Relaxed structures: Pm-3m MgAg(100) on I4/m Ti4O5(001)

4 cells of MgAg(100) on 1 of Ti4O5(001), with [001] along [100]; the film is strained by +0.3% and +0.3% in the plane and −0.3% along its normal. The learned potential PET-MAD placed the film on the substrate, for up to three pairs of terminations. DFT then relaxed up to 6 Å on each side of the interface, with the rest of the substrate held and the rest of the film rigid, and the same atoms of each slab alone.

The interface (16 Ag, 16 Mg, 30 O and 24 Ti atoms), relaxed in r2SCAN+rVV10:
86
Lattice="6.5905 0 0 0 6.5905 0 0 0 38.4" pbc="T T F"
O 2.063 0.709 7.193
O 5.966 2.101 7.202
O 3.282 3.294 7.192
O 0.589 4.484 7.192
O 4.505 5.875 7.196
Ti 1.371 2.575 7.436
Ti 5.195 4.013 7.437
Ti 4.095 1.274 7.459
Ti 2.463 5.297 7.463
Ti 1.893 0.565 9.277
Ti 5.801 1.863 9.287
Ti 0.771 4.711 9.276
Ti 4.679 6.03 9.277
O 3.805 1.363 9.443
O 1.233 2.61 9.367
O 5.336 3.976 9.366
O 2.761 5.234 9.45
O 6.583 6.585 9.363
O 2.053 0.638 11.417
Ti 4.03 1.425 11.448
O 6.002 2.01 11.404
O 0.579 4.576 11.403
O 4.529 5.95 11.418
Ti 1.41 2.635 11.456
O 3.292 3.291 11.475
Ti 5.17 3.954 11.458
Ti 2.553 5.154 11.458
O 6.589 0 13.511
Ti 1.855 0.697 13.517
O 3.87 1.248 13.484
Ti 5.848 1.866 13.474
O 1.24 2.684 13.482
O 5.341 3.904 13.498
Ti 0.726 4.721 13.495
O 2.71 5.331 13.48
Ti 4.735 5.891 13.499
Ti 1.424 2.586 15.533
O 3.293 3.3 15.534
Ti 2.566 5.179 15.534
O 2.027 0.61 15.597
Ti 3.989 1.415 15.554
O 5.968 2.051 15.566
Ti 5.166 4.001 15.567
O 0.604 4.536 15.6
O 4.53 5.978 15.575
O 1.232 2.632 17.5
O 2.645 5.333 17.525
O 6.561 0.005 17.57
O 3.938 1.232 17.553
O 5.337 3.923 17.567
Ti 1.888 0.691 17.715
Ti 5.848 1.907 17.677
Ti 0.708 4.696 17.744
Ti 4.683 5.845 17.69
Ag 3.186 3.085 19.987
Ag 0.078 6.488 20.126
Ag 0.038 3.033 20.173
Ag 3.144 6.42 20.171
Mg 4.922 4.774 21.517
Mg 4.89 1.462 21.595
Mg 1.643 1.487 21.745
Mg 1.604 4.746 21.667
Ag 3.314 3.145 23.324
Ag 6.522 3.137 23.31
Ag 3.294 6.388 23.311
Ag 6.533 6.407 23.315
Mg 1.621 1.476 24.975
Mg 4.916 1.476 24.975
Mg 1.621 4.772 24.975
Mg 4.916 4.772 24.975
Ag 3.268 3.124 26.613
Ag 6.564 3.124 26.613
Ag 3.268 6.419 26.613
Ag 6.564 6.419 26.613
Mg 1.621 1.476 28.204
Mg 4.916 1.476 28.204
Mg 1.621 4.771 28.204
Mg 4.916 4.771 28.204
Ag 3.268 3.125 29.867
Ag 6.564 3.125 29.867
Ag 3.268 6.42 29.867
Ag 6.564 6.42 29.867
Mg 1.62 1.476 31.405
Mg 4.915 1.476 31.405
Mg 1.62 4.771 31.405
Mg 4.915 4.771 31.405

The slab of I4/m Ti4O5(001) alone (30 O and 24 Ti atoms), relaxed in r2SCAN+rVV10:
54
Lattice="6.5905 0 0 0 6.5905 0 0 0 24" pbc="T T F"
O 2.063 0.709 6.736
O 5.966 2.101 6.746
O 3.282 3.294 6.735
O 0.589 4.484 6.736
O 4.505 5.875 6.739
Ti 4.095 1.274 7.002
Ti 1.371 2.575 6.98
Ti 5.195 4.013 6.981
Ti 2.463 5.297 7.006
Ti 1.893 0.565 8.821
Ti 5.801 1.863 8.83
Ti 0.771 4.711 8.82
Ti 4.679 6.03 8.82
O 1.233 2.61 8.911
O 5.336 3.976 8.91
O 6.583 6.585 8.907
O 3.805 1.363 8.986
O 2.761 5.234 8.993
O 6.002 2.01 10.948
O 0.579 4.576 10.947
O 2.053 0.638 10.961
Ti 4.03 1.425 10.991
Ti 1.41 2.635 11
O 3.292 3.291 11.018
Ti 5.17 3.954 11.001
Ti 2.553 5.154 11.002
O 4.529 5.95 10.961
Ti 1.85 0.704 12.988
Ti 5.864 1.887 12.972
Ti 0.738 4.687 12.967
Ti 4.734 5.875 12.984
O 6.589 6.58 13.012
O 3.897 1.225 13.069
O 1.25 2.667 13.091
O 5.346 3.912 13.091
O 2.695 5.354 13.077
O 1.998 0.548 15.056
O 5.937 2.058 15.084
O 3.294 3.289 15.095
O 0.653 4.518 15.086
O 4.592 6.03 15.055
Ti 3.92 1.418 15.222
Ti 1.428 2.54 15.231
Ti 5.16 4.036 15.23
Ti 2.672 5.161 15.227
Ti 5.864 1.909 17.047
Ti 0.732 4.672 17.05
Ti 1.935 0.821 17.053
Ti 4.654 5.759 17.052
O 3.966 1.172 17.266
O 1.212 2.712 17.307
O 5.381 3.869 17.304
O 2.628 5.407 17.271
O 0 6.584 17.368

The strained slab of Pm-3m MgAg(100) alone (16 Ag and 16 Mg atoms), relaxed in r2SCAN+rVV10:
32
Lattice="6.5905 0 0 0 6.5905 0 0 0 25.6" pbc="T T F"
Ag 3.257 3.177 7.152
Ag 6.553 3.177 7.152
Ag 3.257 6.473 7.152
Ag 6.553 6.473 7.152
Mg 1.61 1.529 8.682
Mg 4.905 1.529 8.682
Mg 1.61 4.825 8.682
Mg 4.905 4.825 8.682
Ag 3.257 3.177 10.369
Ag 6.552 3.177 10.369
Ag 3.257 6.472 10.369
Ag 6.552 6.472 10.369
Mg 1.61 1.529 11.985
Mg 4.905 1.529 11.985
Mg 1.61 4.825 11.985
Mg 4.905 4.825 11.985
Ag 3.257 3.177 13.624
Ag 6.553 3.177 13.624
Ag 3.257 6.472 13.624
Ag 6.553 6.472 13.624
Mg 1.61 1.529 15.215
Mg 4.905 1.529 15.215
Mg 1.61 4.824 15.215
Mg 4.905 4.824 15.215
Ag 3.258 3.178 16.878
Ag 6.553 3.178 16.878
Ag 3.258 6.473 16.878
Ag 6.553 6.473 16.878
Mg 1.609 1.529 18.416
Mg 4.905 1.529 18.416
Mg 1.609 4.824 18.416
Mg 4.905 4.824 18.416

The interface (16 Ag, 16 Mg, 30 O and 24 Ti atoms), relaxed in r2SCAN+rVV10:
86
Lattice="6.5905 0 0 0 6.5905 0 0 0 38.4" pbc="T T F"
O 2.063 0.709 7.304
O 5.966 2.101 7.314
O 3.282 3.294 7.303
O 0.589 4.484 7.304
O 4.505 5.875 7.307
Ti 1.371 2.575 7.548
Ti 5.195 4.013 7.549
Ti 4.095 1.274 7.57
Ti 2.463 5.297 7.574
Ti 1.893 0.565 9.389
Ti 5.801 1.863 9.398
Ti 0.771 4.711 9.388
Ti 4.679 6.03 9.388
O 1.233 2.61 9.479
O 5.336 3.976 9.478
O 6.583 6.585 9.475
O 3.805 1.363 9.554
O 2.761 5.234 9.561
O 2.053 0.638 11.529
O 6.002 2.01 11.516
O 0.579 4.576 11.515
O 4.529 5.95 11.529
Ti 4.03 1.425 11.559
Ti 1.41 2.635 11.568
O 3.292 3.291 11.586
Ti 5.17 3.954 11.569
Ti 2.553 5.154 11.57
Ti 0.745 4.689 13.544
Ti 1.85 0.702 13.568
O 3.887 1.236 13.606
Ti 5.858 1.885 13.552
Ti 4.736 5.862 13.557
O 0.001 6.577 13.595
O 1.244 2.67 13.65
O 5.347 3.907 13.667
O 2.699 5.347 13.651
O 2.061 0.577 15.643
O 5.972 2.032 15.63
O 4.588 6.002 15.611
Ti 3.999 1.448 15.675
O 3.285 3.296 15.691
O 0.64 4.517 15.695
Ti 1.384 2.551 15.813
Ti 5.177 3.997 15.806
Ti 2.654 5.179 15.81
O 3.988 1.176 17.601
Ti 5.978 1.858 17.639
Ti 1.84 0.799 17.7
Ti 4.652 5.74 17.679
Ti 0.824 4.703 17.759
O 1.441 2.767 17.892
O 5.427 3.826 17.878
O 2.702 5.377 17.885
O 6.559 6.528 17.854
Mg 2.558 3.019 19.707
Mg 5.812 3.423 20.035
Mg 2.841 6.288 20.126
Mg 6.154 6.552 20.133
Ag 1.139 1.591 21.545
Ag 4.328 1.618 21.539
Ag 1.123 4.697 21.52
Ag 4.311 4.785 21.727
Mg 2.707 3.156 23.326
Mg 6.039 3.156 23.305
Mg 2.7 6.479 23.305
Mg 6.033 6.467 23.279
Ag 1.076 1.519 24.976
Ag 4.372 1.519 24.976
Ag 1.076 4.814 24.976
Ag 4.372 4.814 24.976
Mg 2.724 3.166 26.615
Mg 6.019 3.166 26.615
Mg 2.724 6.462 26.615
Mg 6.019 6.462 26.615
Ag 1.075 1.519 28.223
Ag 4.37 1.519 28.223
Ag 1.075 4.815 28.223
Ag 4.37 4.815 28.223
Mg 2.723 3.165 29.882
Mg 6.018 3.165 29.882
Mg 2.723 6.46 29.882
Mg 6.018 6.46 29.882
Ag 1.075 1.519 31.416
Ag 4.37 1.519 31.416
Ag 1.075 4.814 31.416
Ag 4.37 4.814 31.416

The strained slab of Pm-3m MgAg(100) alone (16 Ag and 16 Mg atoms), relaxed in r2SCAN+rVV10:
32
Lattice="6.5905 0 0 0 6.5905 0 0 0 25.6" pbc="T T F"
Mg 2.867 3.185 7.112
Mg 6.162 3.189 7.112
Mg 2.866 6.484 7.113
Mg 6.163 6.48 7.113
Ag 1.216 1.541 8.661
Ag 4.517 1.539 8.659
Ag 1.223 4.833 8.66
Ag 4.511 4.835 8.659
Mg 2.867 3.186 10.351
Mg 6.162 3.188 10.351
Mg 2.867 6.483 10.35
Mg 6.162 6.481 10.35
Ag 1.219 1.539 11.983
Ag 4.514 1.539 11.983
Ag 1.219 4.834 11.983
Ag 4.514 4.834 11.983
Mg 2.866 3.187 13.621
Mg 6.162 3.187 13.621
Mg 2.866 6.482 13.621
Mg 6.162 6.482 13.621
Ag 1.217 1.54 15.23
Ag 4.512 1.54 15.23
Ag 1.217 4.835 15.23
Ag 4.512 4.835 15.23
Mg 2.865 3.186 16.889
Mg 6.16 3.186 16.889
Mg 2.865 6.481 16.889
Mg 6.16 6.481 16.889
Ag 1.217 1.539 18.423
Ag 4.512 1.539 18.423
Ag 1.217 4.834 18.423
Ag 4.512 4.834 18.423
